Relaxed structures: In0.25Al0.25Ga0.5As/AlAs on GaAs(001)

Each layer is strained to the substrate's lattice, and an alloy is one quasirandom cell.

A superlattice of the two layers (Al30As48Ga12In6), relaxed in r2SCAN:
96
Lattice="7.9917 0 0 0 7.9917 0 0 0 34.6397" pbc="T T T"
Ga 4.011 0.02 0.702
Ga 4.01 3.977 0.701
Ga 7.964 3.975 0.746
In 7.955 0.015 0.761
As 2.016 3.908 2.104
As 2.11 0.093 2.188
As 5.959 3.993 2.195
As 5.857 7.99 2.288
Ga 2.062 2.021 3.65
Al 5.938 2.017 3.658
In 2.063 5.974 3.665
Al 5.924 5.972 3.663
As 0.006 1.998 4.962
As 7.891 5.993 5.054
As 4 2.01 5.185
As 4.093 5.99 5.281
In 7.981 0.025 6.645
In 7.98 3.97 6.644
Al 4.008 0.023 6.663
Ga 4.005 3.978 6.654
As 2.091 0.002 8.179
As 5.898 0.009 8.199
As 2.099 3.994 8.158
As 5.888 3.987 8.176
Ga 2.053 2.011 9.588
Ga 5.945 2.012 9.584
Ga 2.055 5.981 9.591
Al 5.948 5.98 9.587
As 7.984 2.08 10.91
As 0.001 5.901 10.928
As 4.012 1.996 11.067
As 4.004 5.997 11.088
Ga 7.979 3.977 12.434
Ga 4.01 0.014 12.502
In 7.968 0.006 12.454
Ga 4.01 3.983 12.491
As 2.076 0.089 13.948
As 1.985 3.908 13.851
As 6.008 3.996 13.93
As 5.908 7.986 14.032
Ga 2.011 2.023 15.402
Al 5.986 2.018 15.395
In 2.011 5.968 15.419
Al 5.983 5.969 15.406
As 4.004 2.024 16.845
As 7.989 2.003 16.821
As 4.101 5.974 16.944
As 7.891 5.99 16.917
Al 4.013 0.024 18.281
Al 7.978 0.022 18.279
Al 4.012 3.976 18.322
Al 7.977 3.976 18.288
As 1.999 0.005 19.685
As 5.996 0.025 19.722
As 1.991 3.993 19.703
As 6.004 3.973 19.74
Al 1.997 1.995 21.124
Al 1.997 5.998 21.115
Al 5.998 5.998 21.124
Al 5.998 1.995 21.165
As 0.004 5.996 22.544
As 3.995 5.995 22.54
As 0.012 1.996 22.562
As 3.987 1.997 22.557
Al 0.005 4 23.971
Al 3.994 4 23.969
Al 0.005 7.988 23.971
Al 3.994 7.988 23.969
As 5.996 -0.001 25.384
As 1.999 3.998 25.394
As 5.995 3.997 25.389
As 1.998 7.99 25.389
Al 1.997 1.994 26.808
Al 5.996 1.995 26.808
Al 1.997 5.997 26.808
Al 5.996 5.997 26.807
As 0.001 1.995 28.233
As 3.995 1.987 28.224
As 0.002 5.996 28.228
As 3.994 6.004 28.22
Al 0.003 3.999 29.647
Al 3.991 3.999 29.619
Al 0.002 7.988 29.657
Al 3.992 7.988 29.66
As 5.976 4.006 31.037
As 2.013 3.998 31.054
As 1.994 7.988 31.092
As 5.995 7.981 31.077
Al 2.007 2.015 32.491
Al 5.983 2.016 32.452
Al 2.006 5.976 32.502
Al 5.981 5.975 32.494
As 7.969 2.087 33.848
As 4.016 1.999 33.897
As 7.985 5.901 33.887
As 3.996 5.994 33.938
